Relaxed crystal structures

ZnIn6As4Se4 (F-43m), relaxed in r2SCAN+rVV10:
{"group": "F-43m", "cell": {"a": 11.88}, "sites": [["Zn", "4b", 0.5, 0.5, 0.5], ["In", "24g", -0.0025, 0.25, 0.25], ["As", "16e", 0.6178, 0.6178, 0.6178], ["Se", "16e", 0.1176, 0.1176, 0.1176]]}

MgIn6As4Se4 (F-43m), relaxed in r2SCAN+rVV10:
{"group": "F-43m", "cell": {"a": 11.994}, "sites": [["Mg", "4b", 0.5, 0.5, 0.5], ["In", "24g", -0.0027, 0.25, 0.25], ["As", "16e", 0.6215, 0.6215, 0.6215], ["Se", "16e", 0.1192, 0.1192, 0.1192]]}

MgIn6As4Se4 (P-42m), relaxed in r2SCAN+rVV10:
{"group": "P-42m", "cell": {"a": 5.986, "c": 11.796}, "sites": [["Mg", "1a", 0, 0, 0], ["In", "4m", 0, 0.5, 0.2387], ["In", "1c", 0, 0, 0.5], ["In", "1b", 0.5, 0.5, 0.5], ["Se", "4n", 0.2653, 0.2653, 0.1075], ["As", "4n", 0.25, 0.25, 0.6308]]}

LiIn3As2Se2 (P-4m2), relaxed in r2SCAN+rVV10:
{"group": "P-4m2", "cell": {"a": 4.247, "c": 11.95}, "sites": [["Li", "1a", 0, 0, 0], ["In", "2f", 0.5, 0.5, 0.2431], ["In", "1d", 0, 0, 0.5], ["Se", "2g", 0, 0.5, 0.1148], ["As", "2g", 0, 0.5, 0.6287]]}

BeIn6As4Se4 (F-43m), relaxed in r2SCAN+rVV10:
{"group": "F-43m", "cell": {"a": 11.72}, "sites": [["Be", "4b", 0.5, 0.5, 0.5], ["In", "24g", -0.0028, 0.25, 0.25], ["As", "16e", 0.6125, 0.6125, 0.6125], ["Se", "16e", 0.1154, 0.1154, 0.1154]]}

LiIn3AlAs3Se2 (Imm2), relaxed in r2SCAN+rVV10:
{"group": "Imm2", "cell": {"a": 4.184, "b": 4.177, "c": 29.724}, "sites": [["Li", "2a", 0, 0, 0], ["Al", "2a", 0, 0, 0.5927], ["In", "2a", 0, 0, 0.19], ["In", "2a", 0, 0, 0.7953], ["In", "2a", 0, 0, 0.4004], ["As", "2b", 0, 0.5, 0.6371], ["As", "2b", 0, 0.5, 0.2428], ["As", "2b", 0, 0.5, 0.848], ["Se", "2b", 0, 0.5, 0.0488], ["Se", "2b", 0, 0.5, 0.453]]}

Li2In4AlAs3Se4 (I-4m2), relaxed in r2SCAN+rVV10:
{"group": "I-4m2", "cell": {"a": 4.164, "c": 41.783}, "sites": [["Al", "2a", 0, 0, 0], ["Li", "4e", 0, 0, 0.5658], ["In", "4e", 0, 0, 0.1373], ["In", "4e", 0, 0, 0.7124], ["Se", "4f", 0, 0.5, 0.0313], ["Se", "4f", 0, 0.5, 0.5998], ["As", "4f", 0, 0.5, 0.1748], ["As", "2d", 0, 0.5, 0.75]]}

LiIn2GaAs2Se2 (P-4m2), relaxed in r2SCAN+rVV10:
{"group": "P-4m2", "cell": {"a": 4.14, "c": 11.893}, "sites": [["Li", "1a", 0, 0, 0], ["In", "2f", 0.5, 0.5, 0.2527], ["Ga", "1d", 0, 0, 0.5], ["Se", "2g", 0, 0.5, 0.1203], ["As", "2g", 0, 0.5, 0.6139]]}

CdIn4Al2As4Se4 (I-4m2), relaxed in r2SCAN+rVV10:
{"group": "I-4m2", "cell": {"a": 8.442, "c": 11.531}, "sites": [["Cd", "2b", 0, 0, 0.5], ["Al", "4f", 0, 0.5, -0.0045], ["In", "8h", 0.245, 0.745, 0.25], ["Se", "8i", 0.2513, 0, 0.1132], ["As", "8i", 0.2599, 0, 0.6142]]}

BeIn6As4Se4 (P-42m), relaxed in r2SCAN+rVV10:
{"group": "P-42m", "cell": {"a": 5.994, "c": 11.252}, "sites": [["Be", "1a", 0, 0, 0], ["In", "4m", 0, 0.5, 0.2266], ["In", "1c", 0, 0, 0.5], ["In", "1b", 0.5, 0.5, 0.5], ["Se", "4n", 0.2387, 0.2387, 0.0898], ["As", "4n", 0.2517, 0.2517, 0.6369]]}

Li2In4AlAs3Se4 (Cmc21), relaxed in r2SCAN+rVV10:
{"group": "Cmc2_1", "cell": {"a": 4.151, "b": 51.022, "c": 6.905}, "sites": [["Al", "4a", 0, 0.021, 0.005], ["Li", "4a", 0, 0.5911, 0.018], ["Li", "4a", 0, 0.4571, 0.0146], ["In", "4a", 0, 0.1626, 0.0034], ["In", "4a", 0, 0.7373, 0.0049], ["In", "4a", 0, 0.885, 0.0204], ["In", "4a", 0, 0.3116, 0.005], ["Se", "4a", 0, 0.0216, 0.3592], ["Se", "4a", 0, 0.5898, 0.3892], ["Se", "4a", 0, 0.4568, 0.3976], ["Se", "4a", 0, 0.886, 0.3956], ["As", "4a", 0, 0.1626, 0.382], ["As", "4a", 0, 0.7369, 0.3819], ["As", "4a", 0, 0.3113, 0.3822]]}

Li2In4AlAs3Se4 (C2), relaxed in r2SCAN+rVV10:
{"group": "C2", "cell": {"a": 5.898, "b": 41.635, "c": 5.898, "beta": 90.05}, "sites": [["Al", "2a", 0, 0, 0], ["In", "2b", 0, 0.5005, 0.5], ["Li", "2b", 0, 0.0685, 0.5], ["Li", "2a", 0, 0.5685, 0], ["In", "2a", 0, 0.1377, 0], ["Al", "2b", 0, 0.6368, 0.5], ["In", "2b", 0, 0.2096, 0.5], ["In", "2a", 0, 0.7097, 0], ["In", "2a", 0, 0.2856, 0], ["In", "2b", 0, 0.7844, 0.5], ["In", "2b", 0, 0.3598, 0.5], ["In", "2a", 0, 0.8605, 0], ["Li", "2a", 0, 0.4318, 0], ["Li", "2b", 0, 0.9316, 0.5], ["Se", "4c", 0.2334, 0.0346, 0.2333], ["Se", "4c", 0.2659, 0.1028, 0.734], ["As", "4c", 0.2634, 0.1719, 0.2631], ["As", "4c", 0.2472, 0.2473, 0.7523], ["As", "4c", 0.2525, 0.3227, 0.2507], ["Se", "4c", 0.2481, 0.3978, 0.7489], ["Se", "4c", 0.2647, 0.466, 0.2355]]}
